Relaxed structures from a DFT study of N on C's site at the threading edge (a-type) dislocation in SiC (P63mc)

They can include metastable forms and reference structures, such as a clean host or a free molecule. Learned potentials proposed many of the starting structures, and made any amorphous part.

The defect in the perfect supercell (C239NSi240, charge +1), relaxed in r2SCAN:
480
Lattice="15.3883 -15.992 0 15.3883 15.992 0 0 0 10.0766" pbc="T T T"
Si 13.842 -13.322 0.004
Si 16.927 -13.303 0.004
Si 12.309 -10.66 -0.001
Si 15.391 -10.66 0
Si 18.464 -10.66 0
Si 4.619 -2.664 0
Si 3.098 -0.012 0.004
Si 6.155 -0.003 0
Si 27.699 -0.003 0
Si 30.757 -0.011 0.004
Si 4.624 2.669 0.004
Si 7.697 2.666 -0.001
Si 26.158 2.666 -0.001
Si 6.157 5.332 -0.001
Si 15.388 10.659 -0.001
Si 18.466 10.659 -0.001
Si 13.847 13.328 0
Si 16.927 13.319 0.004
C 13.849 -13.326 1.889
C 16.927 -13.342 1.873
C 12.31 -10.662 1.887
C 15.389 -10.666 1.887
C 18.465 -10.666 1.887
C 7.693 -7.995 1.887
C 10.771 -7.996 1.887
C 13.85 -7.999 1.887
C 16.927 -7.998 1.887
C 20.005 -7.999 1.887
C 6.153 -5.329 1.887
C 9.232 -5.33 1.887
C 12.31 -5.332 1.887
C 15.388 -5.332 1.887
C 18.466 -5.332 1.887
C 21.544 -5.332 1.887
C 24.622 -5.33 1.887
C 4.613 -2.662 1.887
C 7.692 -2.664 1.887
C 10.771 -2.666 1.887
C 13.849 -2.666 1.887
C 16.927 -2.666 1.888
C 20.005 -2.666 1.887
C 23.084 -2.666 1.887
C 26.162 -2.664 1.887
C 0.013 0.008 1.873
C 3.064 0.008 1.873
C 6.151 0.002 1.887
C 9.23 0 1.887
C 12.309 0 1.887
C 15.388 -0.001 1.888
C 18.466 -0.001 1.888
C 21.545 0 1.887
C 24.624 0 1.887
C 27.704 0.002 1.887
C 4.617 2.665 1.889
C 7.694 2.666 1.887
C 10.771 2.665 1.887
C 13.849 2.665 1.887
C 16.927 2.665 1.888
C 20.005 2.665 1.887
C 23.083 2.665 1.887
C 26.16 2.666 1.887
C 6.156 5.33 1.887
C 9.234 5.331 1.887
C 12.311 5.331 1.887
C 15.388 5.33 1.887
C 18.466 5.33 1.887
C 21.543 5.331 1.887
C 24.621 5.331 1.887
C 7.695 7.996 1.887
C 10.773 7.997 1.887
C 13.85 7.996 1.887
C 16.927 7.996 1.887
C 20.004 7.996 1.887
C 12.313 10.663 1.887
C 15.389 10.662 1.887
C 18.465 10.662 1.887
C 13.853 13.33 1.887
C 16.927 13.327 1.889
Si 15.382 -14.211 2.52
Si 13.845 -11.546 2.52
Si 16.927 -11.548 2.516
Si 9.232 -8.884 2.519
Si 12.309 -8.883 2.519
Si 15.388 -8.883 2.519
Si 18.466 -8.883 2.519
Si 21.545 -8.883 2.519
Si 7.694 -6.219 2.518
Si 10.771 -6.219 2.518
Si 13.85 -6.219 2.518
Si 16.927 -6.218 2.519
Si 20.005 -6.219 2.518
Si 23.083 -6.219 2.519
Si 6.157 -3.555 2.518
Si 9.234 -3.554 2.518
Si 12.311 -3.554 2.518
Si 15.388 -3.554 2.519
Si 18.466 -3.554 2.519
Si 21.543 -3.554 2.518
Si 24.621 -3.554 2.518
Si 1.539 -0.895 2.52
Si 4.618 -0.889 2.516
Si 7.696 -0.889 2.519
Si 10.773 -0.889 2.518
Si 13.85 -0.889 2.519
Si 16.927 -0.889 2.519
Si 20.005 -0.889 2.519
Si 23.082 -0.889 2.518
Si 26.159 -0.889 2.518
Si 29.237 -0.889 2.516
Si 3.084 1.781 2.52
Si 6.161 1.779 2.52
Si 9.236 1.777 2.519
Si 12.312 1.776 2.519
Si 15.389 1.776 2.519
Si 18.466 1.776 2.519
Si 21.543 1.776 2.519
Si 24.619 1.777 2.519
Si 27.694 1.779 2.52
Si 4.621 4.446 2.52
Si 7.697 4.444 2.519
Si 10.773 4.442 2.519
Si 13.85 4.441 2.519
Si 16.927 4.441 2.519
Si 20.004 4.441 2.519
Si 23.081 4.442 2.519
Si 26.157 4.444 2.519
Si 9.234 7.108 2.519
Si 12.311 7.107 2.519
Si 15.388 7.106 2.519
Si 18.466 7.106 2.519
Si 21.543 7.107 2.519
Si 10.772 9.773 2.518
Si 13.849 9.771 2.519
Si 16.927 9.77 2.519
Si 20.005 9.771 2.519
Si 12.309 12.437 2.518
Si 15.387 12.433 2.52
Si 18.467 12.433 2.52
C 15.389 -14.215 4.414
C 16.927 -11.558 4.414
C 13.849 -11.55 4.413
C 9.232 -8.884 4.413
C 12.31 -8.885 4.413
C 15.389 -8.887 4.413
C 18.466 -8.888 4.413
C 21.544 -8.885 4.413
C 7.693 -6.218 4.413
C 10.771 -6.219 4.413
C 13.85 -6.221 4.413
C 16.927 -6.221 4.413
C 20.005 -6.221 4.413
C 23.084 -6.219 4.413
C 6.153 -3.552 4.413
C 9.231 -3.553 4.413
C 12.31 -3.554 4.413
C 15.388 -3.555 4.413
C 18.466 -3.555 4.413
C 21.545 -3.554 4.413
C 24.623 -3.553 4.413
C 1.539 -0.887 4.414
C 4.609 -0.884 4.414
C 7.691 -0.887 4.413
C 10.77 -0.889 4.413
C 13.849 -0.889 4.413
C 16.927 -0.889 4.413
C 20.006 -0.889 4.413
C 23.084 -0.889 4.413
C 26.163 -0.887 4.413
C 29.245 -0.884 4.414
C 3.077 1.777 4.414
C 6.155 1.778 4.413
C 9.233 1.777 4.413
C 12.31 1.777 4.413
C 15.388 1.776 4.413
C 18.466 1.776 4.413
C 21.544 1.777 4.413
C 24.622 1.777 4.413
C 27.699 1.778 4.413
C 4.618 4.442 4.413
C 7.695 4.443 4.413
C 10.772 4.442 4.413
C 13.85 4.442 4.413
C 16.927 4.442 4.413
C 20.005 4.442 4.413
C 23.082 4.442 4.413
C 26.16 4.443 4.413
C 9.234 7.108 4.413
C 12.311 7.108 4.413
C 15.389 7.107 4.413
C 18.466 7.107 4.413
C 21.543 7.108 4.413
C 10.773 9.774 4.413
C 13.85 9.773 4.413
C 16.927 9.773 4.413
C 20.004 9.773 4.413
C 12.313 12.44 4.413
C 15.389 12.438 4.413
C 18.465 12.438 4.413
Si 13.844 -13.323 5.034
Si 16.927 -13.33 5.036
Si 12.307 -10.659 5.036
Si 15.386 -10.661 5.035
Si 18.469 -10.661 5.035
Si 7.693 -7.996 5.037
Si 10.77 -7.995 5.037
Si 13.848 -7.995 5.037
Si 16.927 -7.995 5.037
Si 20.006 -7.995 5.037
Si 6.155 -5.332 5.037
Si 9.232 -5.33 5.037
Si 12.31 -5.331 5.037
Si 15.388 -5.33 5.037
Si 18.466 -5.33 5.037
Si 21.544 -5.331 5.037
Si 24.622 -5.33 5.037
Si 4.616 -2.667 5.035
Si 7.695 -2.665 5.037
Si 10.772 -2.665 5.037
Si 13.85 -2.666 5.037
Si 16.927 -2.666 5.037
Si 20.005 -2.665 5.037
Si 23.082 -2.665 5.037
Si 26.16 -2.665 5.037
Si 0.003 0.002 5.036
Si 3.075 0.002 5.036
Si 6.157 0.002 5.035
Si 9.234 0.001 5.037
Si 12.311 0 5.037
Si 15.389 0 5.037
Si 18.466 0 5.037
Si 21.543 0 5.037
Si 24.62 0.001 5.037
Si 27.698 0.002 5.035
Si 4.622 2.669 5.034
Si 7.698 2.667 5.036
Si 10.774 2.666 5.037
Si 13.85 2.665 5.037
Si 16.927 2.664 5.037
Si 20.004 2.665 5.037
Si 23.081 2.666 5.037
Si 26.156 2.667 5.036
Si 6.159 5.333 5.037
Si 9.236 5.332 5.037
Si 12.312 5.33 5.037
Si 15.389 5.329 5.037
Si 18.466 5.329 5.037
Si 21.542 5.33 5.037
Si 24.619 5.332 5.037
Si 7.696 7.997 5.037
Si 10.774 7.996 5.037
Si 13.85 7.994 5.037
Si 16.927 7.993 5.037
Si 20.004 7.994 5.037
Si 12.312 10.66 5.037
Si 15.389 10.657 5.036
Si 18.466 10.657 5.036
Si 13.851 13.325 5.035
Si 16.927 13.321 5.034
C 13.849 -13.326 6.924
C 16.927 -13.335 6.945
C 12.311 -10.661 6.925
C 15.39 -10.665 6.925
C 18.465 -10.665 6.925
C 7.694 -7.995 6.926
C 10.771 -7.996 6.926
C 13.85 -7.998 6.926
C 16.927 -7.998 6.926
C 20.004 -7.998 6.926
C 6.154 -5.329 6.926
C 9.232 -5.33 6.926
C 12.311 -5.332 6.926
C 15.388 -5.332 6.926
C 18.466 -5.332 6.926
C 21.544 -5.332 6.926
C 24.622 -5.33 6.926
C 4.614 -2.662 6.925
C 7.692 -2.664 6.926
C 10.771 -2.666 6.926
C 13.849 -2.666 6.926
C 16.927 -2.666 6.926
C 20.005 -2.666 6.926
C 23.084 -2.666 6.926
C 26.162 -2.664 6.926
C 0.007 0.004 6.944
C 3.071 0.004 6.944
C 6.152 0.001 6.925
C 9.231 0 6.926
C 12.31 0 6.926
C 15.388 -0.001 6.926
C 18.466 -0.001 6.926
C 21.545 0 6.926
C 24.624 0 6.926
C 27.703 0.001 6.925
C 4.617 2.666 6.925
C 7.694 2.666 6.925
C 10.772 2.665 6.926
C 13.849 2.665 6.926
C 16.927 2.665 6.926
C 20.005 2.665 6.926
C 23.083 2.665 6.926
C 26.16 2.666 6.925
C 6.156 5.33 6.925
C 9.233 5.331 6.926
C 12.311 5.331 6.926
C 15.388 5.33 6.926
C 18.466 5.33 6.926
C 21.544 5.331 6.926
C 24.621 5.331 6.926
C 7.695 7.996 6.926
C 10.773 7.997 6.926
C 13.85 7.996 6.926
C 16.927 7.996 6.926
C 20.005 7.996 6.926
C 12.312 10.663 6.926
C 15.389 10.662 6.925
C 18.466 10.662 6.925
C 13.852 13.33 6.925
C 16.927 13.326 6.924
Si 1.539 0.888 7.531
Si 12.305 -12.435 7.555
Si 15.381 -12.435 7.552
Si 18.474 -12.435 7.553
Si 10.769 -9.771 7.556
Si 13.847 -9.772 7.555
Si 16.927 -9.771 7.556
Si 20.007 -9.772 7.555
Si 9.232 -7.107 7.557
Si 12.31 -7.107 7.557
Si 15.388 -7.107 7.556
Si 18.466 -7.107 7.557
Si 21.544 -7.107 7.557
Si 4.616 -4.444 7.555
Si 7.694 -4.443 7.557
Si 10.772 -4.442 7.557
Si 13.849 -4.442 7.557
Si 16.927 -4.442 7.557
Si 20.005 -4.442 7.557
Si 23.083 -4.442 7.557
Si 26.16 -4.443 7.556
Si 3.076 -1.785 7.553
Si 6.157 -1.778 7.556
Si 9.234 -1.777 7.557
Si 12.311 -1.777 7.557
Si 15.389 -1.777 7.557
Si 18.466 -1.777 7.557
Si 21.544 -1.777 7.557
Si 24.621 -1.777 7.556
Si 27.698 -1.777 7.556
Si 4.623 0.894 7.553
Si 7.696 0.89 7.555
Si 10.773 0.889 7.557
Si 13.85 0.888 7.557
Si 16.927 0.888 7.557
Si 20.005 0.888 7.557
Si 23.082 0.889 7.557
Si 26.158 0.89 7.555
Si 29.232 0.894 7.553
Si 6.161 3.557 7.555
Si 9.236 3.555 7.557
Si 12.312 3.554 7.557
Si 15.389 3.553 7.557
Si 18.466 3.553 7.557
Si 21.543 3.554 7.557
Si 24.619 3.555 7.556
Si 7.697 6.221 7.556
Si 10.774 6.22 7.557
Si 13.85 6.218 7.557
Si 16.927 6.217 7.557
Si 20.004 6.218 7.557
Si 23.081 6.22 7.557
Si 9.234 8.885 7.557
Si 12.312 8.884 7.557
Si 15.389 8.882 7.556
Si 18.466 8.882 7.557
Si 21.543 8.884 7.557
Si 13.85 11.548 7.555
Si 16.927 11.544 7.555
Si 15.39 14.207 7.553
C 15.394 -12.458 9.449
C 18.46 -12.458 9.449
C 3.063 -1.762 9.449
N 1.539 0.888 9.449
C 4.596 0.894 9.449
C 29.258 0.894 9.449
C 15.403 14.231 9.449
C 12.313 -12.439 9.451
C 10.773 -9.774 9.451
C 13.853 -9.781 9.451
C 16.927 -9.778 9.451
C 20.002 -9.781 9.451
C 9.233 -7.107 9.451
C 12.312 -7.111 9.451
C 15.389 -7.11 9.451
C 18.466 -7.11 9.451
C 21.543 -7.111 9.451
C 4.612 -4.435 9.451
C 7.692 -4.441 9.451
C 10.771 -4.443 9.451
C 13.849 -4.444 9.451
C 16.927 -4.444 9.451
C 20.005 -4.444 9.451
C 23.083 -4.443 9.451
C 26.162 -4.441 9.451
C 6.151 -1.774 9.451
C 9.231 -1.777 9.451
C 12.31 -1.777 9.451
C 15.388 -1.778 9.451
C 18.466 -1.778 9.451
C 21.545 -1.777 9.451
C 24.623 -1.777 9.451
C 27.703 -1.774 9.451
C 7.686 0.889 9.451
C 10.768 0.888 9.451
C 13.848 0.888 9.451
C 16.927 0.888 9.451
C 20.006 0.888 9.451
C 23.086 0.888 9.451
C 26.169 0.889 9.451
C 6.153 3.552 9.451
C 9.232 3.554 9.451
C 12.31 3.554 9.451
C 15.388 3.554 9.451
C 18.466 3.554 9.451
C 21.544 3.554 9.451
C 24.623 3.554 9.451
C 7.694 6.218 9.451
C 10.772 6.22 9.451
C 13.85 6.22 9.451
C 16.927 6.22 9.451
C 20.005 6.22 9.451
C 23.082 6.22 9.451
C 9.233 8.885 9.451
C 12.313 8.887 9.451
C 15.389 8.886 9.451
C 18.466 8.886 9.451
C 21.542 8.887 9.451
C 13.855 11.557 9.451
C 16.927 11.553 9.451
Si 7.694 -7.995 10.075
Si 10.771 -7.995 10.075
Si 13.851 -7.997 10.075
Si 16.927 -7.994 10.075
Si 20.004 -7.997 10.075
Si 6.155 -5.329 10.075
Si 9.233 -5.331 10.075
Si 12.311 -5.331 10.075
Si 15.389 -5.33 10.075
Si 18.466 -5.33 10.075
Si 21.543 -5.331 10.075
Si 24.621 -5.331 10.075
Si 7.696 -2.666 10.075
Si 10.773 -2.666 10.075
Si 13.85 -2.666 10.075
Si 16.927 -2.665 10.075
Si 20.005 -2.666 10.075
Si 23.082 -2.666 10.075
Si 26.159 -2.666 10.075
Si 9.232 -0.001 10.075
Si 12.31 -0.001 10.075
Si 15.388 -0.001 10.075
Si 18.466 -0.001 10.075
Si 21.544 -0.001 10.075
Si 24.622 -0.001 10.075
Si 10.773 2.665 10.075
Si 13.85 2.665 10.075
Si 16.927 2.665 10.075
Si 20.005 2.665 10.075
Si 23.082 2.665 10.075
Si 9.234 5.332 10.075
Si 12.311 5.33 10.075
Si 15.389 5.33 10.075
Si 18.466 5.33 10.075
Si 21.543 5.33 10.075
Si 24.62 5.332 10.075
Si 7.695 7.997 10.075
Si 10.773 7.997 10.075
Si 13.85 7.995 10.075
Si 16.927 7.994 10.075
Si 20.005 7.995 10.075
Si 12.311 10.663 10.075

The defect in the perfect supercell (C239NSi240, net moment 1 μB), relaxed in r2SCAN:
480
Lattice="15.3883 -15.992 0 15.3883 15.992 0 0 0 10.0766" pbc="T T T"
Si 13.845 -13.322 0.004
Si 16.926 -13.295 0.008
Si 12.31 -10.66 0
Si 15.394 -10.663 0.003
Si 18.461 -10.664 0.003
Si 7.694 -7.994 -0.001
Si 13.851 -7.996 -0.001
Si 6.155 -5.33 -0.001
Si 9.232 -5.33 -0.001
Si 24.623 -5.331 -0.001
Si 4.617 -2.659 0.003
Si 26.162 -2.665 -0.001
Si 3.103 -0.018 0.009
Si 6.15 -0.003 0.003
Si 24.625 0 0
Si 27.706 -0.003 0.003
Si 30.753 -0.015 0.01
Si 4.623 2.67 0.004
Si 7.695 2.667 -0.001
Si 23.084 2.666 -0.001
Si 26.16 2.668 0
Si 6.157 5.331 0
Si 21.544 5.33 -0.001
Si 24.622 5.331 -0.001
Si 16.928 7.996 -0.001
Si 20.006 7.996 -0.001
Si 12.313 10.663 0
Si 15.39 10.659 0.001
Si 18.466 10.66 0
Si 13.85 13.334 0.003
Si 16.929 13.321 0.004
C 13.851 -13.326 1.89
C 16.928 -13.34 1.875
C 12.311 -10.661 1.887
C 15.389 -10.664 1.888
C 18.466 -10.664 1.888
C 7.694 -7.995 1.887
C 10.772 -7.995 1.887
C 13.85 -7.997 1.887
C 16.927 -7.998 1.887
C 20.005 -7.998 1.887
C 6.154 -5.329 1.887
C 9.232 -5.33 1.887
C 12.31 -5.331 1.887
C 15.389 -5.331 1.887
C 18.466 -5.331 1.887
C 21.545 -5.331 1.887
C 24.623 -5.33 1.887
C 4.614 -2.663 1.888
C 7.692 -2.664 1.887
C 10.771 -2.665 1.887
C 13.849 -2.666 1.887
C 16.928 -2.666 1.887
C 20.006 -2.666 1.887
C 23.084 -2.665 1.887
C 26.164 -2.664 1.888
C 0.013 0.008 1.876
C 3.066 0.008 1.875
C 6.152 0.003 1.888
C 9.231 0.001 1.887
C 12.31 0 1.887
C 15.388 0 1.887
C 18.467 0 1.887
C 21.546 0 1.887
C 24.625 0.001 1.887
C 27.703 0.003 1.889
C 4.615 2.665 1.889
C 7.694 2.666 1.887
C 10.771 2.665 1.887
C 13.85 2.665 1.887
C 16.928 2.665 1.887
C 20.006 2.665 1.887
C 23.084 2.665 1.888
C 26.162 2.666 1.888
C 6.156 5.331 1.887
C 9.234 5.332 1.887
C 12.311 5.331 1.887
C 15.389 5.33 1.887
C 18.467 5.33 1.887
C 21.544 5.331 1.887
C 24.622 5.332 1.888
C 7.695 7.996 1.887
C 10.773 7.997 1.887
C 13.851 7.996 1.888
C 16.928 7.995 1.888
C 20.005 7.996 1.888
C 12.313 10.663 1.887
C 15.39 10.661 1.887
C 18.466 10.661 1.887
C 13.854 13.329 1.889
C 16.928 13.328 1.89
Si 15.389 -14.216 2.521
Si 13.847 -11.545 2.518
Si 16.928 -11.55 2.508
Si 9.232 -8.884 2.518
Si 12.311 -8.884 2.518
Si 15.387 -8.885 2.518
Si 18.467 -8.885 2.518
Si 21.544 -8.885 2.518
Si 7.694 -6.218 2.516
Si 10.771 -6.218 2.517
Si 13.85 -6.219 2.516
Si 16.927 -6.218 2.517
Si 20.005 -6.219 2.516
Si 23.084 -6.218 2.517
Si 6.154 -3.555 2.519
Si 9.233 -3.554 2.517
Si 12.31 -3.554 2.518
Si 15.389 -3.554 2.518
Si 18.466 -3.555 2.518
Si 21.545 -3.555 2.518
Si 24.622 -3.554 2.518
Si 1.538 -0.887 2.52
Si 4.617 -0.887 2.508
Si 7.693 -0.887 2.517
Si 10.771 -0.888 2.516
Si 13.849 -0.888 2.517
Si 16.927 -0.889 2.517
Si 20.006 -0.888 2.518
Si 23.084 -0.888 2.517
Si 26.161 -0.886 2.518
Si 29.239 -0.887 2.509
Si 3.078 1.776 2.522
Si 6.159 1.777 2.519
Si 9.232 1.776 2.518
Si 12.311 1.776 2.518
Si 15.388 1.776 2.518
Si 18.467 1.776 2.518
Si 21.544 1.776 2.518
Si 24.623 1.777 2.518
Si 27.696 1.778 2.52
Si 4.619 4.446 2.518
Si 7.696 4.444 2.515
Si 10.772 4.443 2.517
Si 13.85 4.442 2.517
Si 16.928 4.442 2.518
Si 20.006 4.442 2.517
Si 23.082 4.443 2.518
Si 26.159 4.444 2.516
Si 9.234 7.108 2.518
Si 12.311 7.107 2.518
Si 15.389 7.106 2.518
Si 18.466 7.106 2.518
Si 21.544 7.107 2.518
Si 10.773 9.774 2.516
Si 13.85 9.773 2.517
Si 16.928 9.771 2.516
Si 20.005 9.773 2.517
Si 12.313 12.437 2.519
Si 15.388 12.434 2.52
Si 18.468 12.433 2.519
C 15.388 -14.217 4.415
C 13.848 -11.55 4.413
C 16.926 -11.558 4.411
C 9.232 -8.884 4.413
C 12.31 -8.885 4.413
C 15.388 -8.887 4.413
C 18.465 -8.888 4.413
C 21.544 -8.885 4.412
C 7.692 -6.219 4.412
C 10.77 -6.219 4.412
C 13.849 -6.221 4.412
C 16.927 -6.221 4.412
C 20.005 -6.221 4.412
C 23.083 -6.219 4.412
C 6.152 -3.553 4.413
C 9.231 -3.554 4.412
C 12.309 -3.554 4.413
C 15.388 -3.555 4.412
C 18.466 -3.555 4.413
C 21.544 -3.555 4.413
C 24.623 -3.554 4.413
C 1.538 -0.889 4.414
C 4.608 -0.886 4.411
C 7.69 -0.888 4.412
C 10.77 -0.889 4.412
C 13.848 -0.889 4.412
C 16.927 -0.889 4.412
C 20.005 -0.889 4.413
C 23.084 -0.889 4.412
C 26.163 -0.888 4.413
C 29.243 -0.886 4.412
C 3.076 1.776 4.415
C 6.154 1.777 4.412
C 9.232 1.777 4.412
C 12.31 1.776 4.412
C 15.388 1.776 4.413
C 18.466 1.776 4.413
C 21.544 1.776 4.413
C 24.622 1.777 4.413
C 27.698 1.777 4.414
C 4.616 4.441 4.412
C 7.694 4.442 4.411
C 10.771 4.442 4.412
C 13.849 4.441 4.412
C 16.927 4.441 4.413
C 20.005 4.441 4.412
C 23.082 4.442 4.413
C 26.159 4.442 4.412
C 9.233 7.108 4.413
C 12.311 7.107 4.413
C 15.388 7.106 4.413
C 18.466 7.106 4.413
C 21.543 7.107 4.413
C 10.773 9.773 4.412
C 13.85 9.772 4.412
C 16.927 9.771 4.412
C 20.004 9.772 4.413
C 12.313 12.439 4.413
C 15.388 12.437 4.414
C 18.465 12.437 4.413
Si 13.845 -13.324 5.034
Si 16.926 -13.331 5.036
Si 12.308 -10.66 5.036
Si 15.386 -10.662 5.034
Si 18.466 -10.663 5.034
Si 7.693 -7.996 5.036
Si 10.77 -7.995 5.036
Si 13.848 -7.997 5.036
Si 16.927 -7.996 5.036
Si 20.005 -7.997 5.036
Si 6.154 -5.331 5.036
Si 9.232 -5.331 5.036
Si 12.31 -5.331 5.036
Si 15.388 -5.331 5.036
Si 18.466 -5.331 5.036
Si 21.544 -5.331 5.036
Si 24.622 -5.331 5.036
Si 4.614 -2.667 5.034
Si 7.693 -2.666 5.036
Si 10.771 -2.666 5.036
Si 13.849 -2.666 5.036
Si 16.927 -2.666 5.036
Si 20.005 -2.666 5.036
Si 23.083 -2.666 5.036
Si 26.161 -2.666 5.036
Si 0.002 0.001 5.036
Si 3.073 0.001 5.036
Si 6.154 0.001 5.034
Si 9.232 0 5.036
Si 12.31 -0.001 5.036
Si 15.388 -0.001 5.036
Si 18.466 -0.001 5.036
Si 21.544 -0.001 5.036
Si 24.622 0 5.036
Si 27.699 0.001 5.035
Si 4.62 2.667 5.034
Si 7.696 2.666 5.035
Si 10.772 2.665 5.036
Si 13.849 2.665 5.036
Si 16.927 2.664 5.036
Si 20.005 2.665 5.037
Si 23.082 2.665 5.036
Si 26.158 2.666 5.036
Si 6.157 5.332 5.035
Si 9.234 5.331 5.036
Si 12.311 5.33 5.036
Si 15.388 5.329 5.036
Si 18.466 5.329 5.037
Si 21.543 5.33 5.037
Si 24.62 5.331 5.036
Si 7.695 7.996 5.036
Si 10.773 7.996 5.036
Si 13.85 7.994 5.036
Si 16.927 7.994 5.036
Si 20.005 7.994 5.036
Si 12.312 10.661 5.036
Si 15.388 10.658 5.036
Si 18.466 10.658 5.036
Si 13.851 13.325 5.035
Si 16.927 13.321 5.034
C 13.849 -13.326 6.924
C 16.927 -13.334 6.944
C 12.311 -10.661 6.925
C 15.39 -10.665 6.925
C 18.465 -10.665 6.925
C 7.694 -7.995 6.925
C 10.772 -7.996 6.925
C 13.85 -7.998 6.925
C 16.927 -7.998 6.925
C 20.004 -7.998 6.925
C 6.154 -5.329 6.925
C 9.232 -5.33 6.925
C 12.311 -5.331 6.925
C 15.388 -5.332 6.925
C 18.466 -5.332 6.925
C 21.544 -5.332 6.925
C 24.623 -5.33 6.925
C 4.614 -2.663 6.925
C 7.692 -2.664 6.925
C 10.771 -2.665 6.925
C 13.849 -2.666 6.925
C 16.927 -2.666 6.925
C 20.006 -2.666 6.925
C 23.084 -2.665 6.925
C 26.163 -2.664 6.925
C 0.008 0.004 6.945
C 3.071 0.004 6.945
C 6.151 0.001 6.925
C 9.231 0 6.925
C 12.309 0 6.925
C 15.388 -0.001 6.925
C 18.467 -0.001 6.925
C 21.545 0 6.925
C 24.624 0 6.926
C 27.704 0.001 6.926
C 4.617 2.666 6.923
C 7.694 2.666 6.925
C 10.771 2.665 6.925
C 13.849 2.665 6.925
C 16.928 2.665 6.925
C 20.006 2.665 6.925
C 23.084 2.665 6.925
C 26.161 2.666 6.925
C 6.156 5.331 6.925
C 9.233 5.331 6.925
C 12.311 5.331 6.925
C 15.389 5.33 6.925
C 18.466 5.33 6.925
C 21.544 5.33 6.926
C 24.622 5.331 6.925
C 7.695 7.996 6.925
C 10.773 7.997 6.925
C 13.85 7.996 6.925
C 16.928 7.996 6.925
C 20.005 7.996 6.925
C 12.313 10.663 6.926
C 15.389 10.661 6.926
C 18.466 10.661 6.926
C 13.853 13.329 6.926
C 16.928 13.325 6.924
Si 1.54 0.889 7.539
Si 12.308 -12.436 7.557
Si 15.381 -12.436 7.554
Si 18.473 -12.436 7.554
Si 10.771 -9.772 7.557
Si 13.848 -9.773 7.557
Si 16.927 -9.772 7.556
Si 20.006 -9.773 7.556
Si 9.233 -7.107 7.557
Si 12.31 -7.108 7.557
Si 15.388 -7.108 7.556
Si 18.466 -7.108 7.556
Si 21.544 -7.108 7.556
Si 4.616 -4.443 7.557
Si 7.694 -4.442 7.557
Si 10.772 -4.442 7.557
Si 13.849 -4.442 7.556
Si 16.927 -4.443 7.556
Si 20.005 -4.443 7.556
Si 23.083 -4.442 7.557
Si 26.161 -4.442 7.557
Si 3.076 -1.785 7.554
Si 6.156 -1.777 7.556
Si 9.233 -1.777 7.556
Si 12.31 -1.777 7.556
Si 15.388 -1.777 7.556
Si 18.466 -1.777 7.556
Si 21.545 -1.777 7.557
Si 24.622 -1.777 7.557
Si 27.7 -1.777 7.557
Si 4.621 0.894 7.554
Si 7.694 0.889 7.556
Si 10.771 0.889 7.556
Si 13.849 0.888 7.556
Si 16.928 0.888 7.557
Si 20.006 0.888 7.557
Si 23.084 0.889 7.557
Si 26.161 0.89 7.557
Si 29.234 0.894 7.555
Si 6.159 3.556 7.556
Si 9.234 3.554 7.556
Si 12.311 3.554 7.556
Si 15.389 3.553 7.557
Si 18.466 3.553 7.557
Si 21.544 3.554 7.557
Si 24.621 3.555 7.557
Si 7.696 6.22 7.556
Si 10.773 6.22 7.557
Si 13.85 6.219 7.557
Si 16.928 6.218 7.557
Si 20.005 6.218 7.557
Si 23.082 6.22 7.557
Si 9.234 8.885 7.557
Si 12.312 8.885 7.557
Si 15.389 8.883 7.557
Si 18.467 8.882 7.557
Si 21.543 8.884 7.557
Si 13.851 11.549 7.558
Si 16.928 11.545 7.557
Si 15.391 14.208 7.555
C 15.392 -12.456 9.448
C 18.463 -12.457 9.448
C 3.064 -1.765 9.448
N 1.54 0.89 9.448
C 4.597 0.896 9.449
C 29.258 0.896 9.449
C 15.404 14.228 9.449
C 12.314 -12.438 9.451
C 10.773 -9.772 9.451
C 13.854 -9.778 9.452
C 16.927 -9.776 9.45
C 20.001 -9.779 9.451
C 9.233 -7.107 9.451
C 12.312 -7.109 9.451
C 15.389 -7.109 9.451
C 18.466 -7.11 9.45
C 21.543 -7.11 9.451
C 4.613 -4.436 9.452
C 7.693 -4.44 9.451
C 10.772 -4.442 9.451
C 13.85 -4.443 9.451
C 16.928 -4.443 9.451
C 20.006 -4.443 9.451
C 23.084 -4.442 9.451
C 26.163 -4.44 9.451
C 6.152 -1.775 9.45
C 9.231 -1.776 9.451
C 12.31 -1.777 9.451
C 15.388 -1.777 9.451
C 18.467 -1.778 9.451
C 21.545 -1.777 9.451
C 24.625 -1.776 9.451
C 27.704 -1.775 9.451
C 7.686 0.889 9.451
C 10.769 0.889 9.451
C 13.849 0.888 9.451
C 16.928 0.888 9.451
C 20.007 0.888 9.451
C 23.087 0.889 9.451
C 26.17 0.89 9.452
C 6.153 3.553 9.45
C 9.232 3.554 9.45
C 12.31 3.554 9.451
C 15.389 3.553 9.451
C 18.467 3.553 9.451
C 21.545 3.554 9.451
C 24.623 3.554 9.451
C 7.694 6.219 9.451
C 10.772 6.22 9.451
C 13.85 6.22 9.451
C 16.928 6.219 9.452
C 20.006 6.219 9.451
C 23.083 6.22 9.452
C 9.234 8.885 9.451
C 12.313 8.887 9.451
C 15.389 8.885 9.451
C 18.467 8.885 9.451
C 21.543 8.887 9.451
C 13.856 11.557 9.453
C 16.928 11.552 9.452
Si 10.772 -7.995 10.075
Si 16.927 -7.995 10.075
Si 20.003 -7.997 10.075
Si 12.311 -5.332 10.075
Si 15.388 -5.331 10.075
Si 18.467 -5.332 10.075
Si 21.544 -5.332 10.075
Si 7.695 -2.665 10.075
Si 10.771 -2.665 10.075
Si 13.85 -2.665 10.075
Si 16.928 -2.665 10.075
Si 20.006 -2.665 10.075
Si 23.084 -2.665 10.075
Si 9.23 -0.001 10.075
Si 12.309 -0.001 10.075
Si 15.388 -0.001 10.075
Si 18.467 -0.001 10.075
Si 21.546 -0.001 10.075
Si 10.772 2.666 10.075
Si 13.85 2.665 10.075
Si 16.928 2.665 10.075
Si 20.006 2.665 10.075
Si 9.233 5.331 10.075
Si 12.311 5.33 10.075
Si 15.389 5.33 10.075
Si 18.467 5.33 10.075
Si 7.695 7.997 10.075
Si 10.773 7.998 10.075
Si 13.851 7.996 10.075
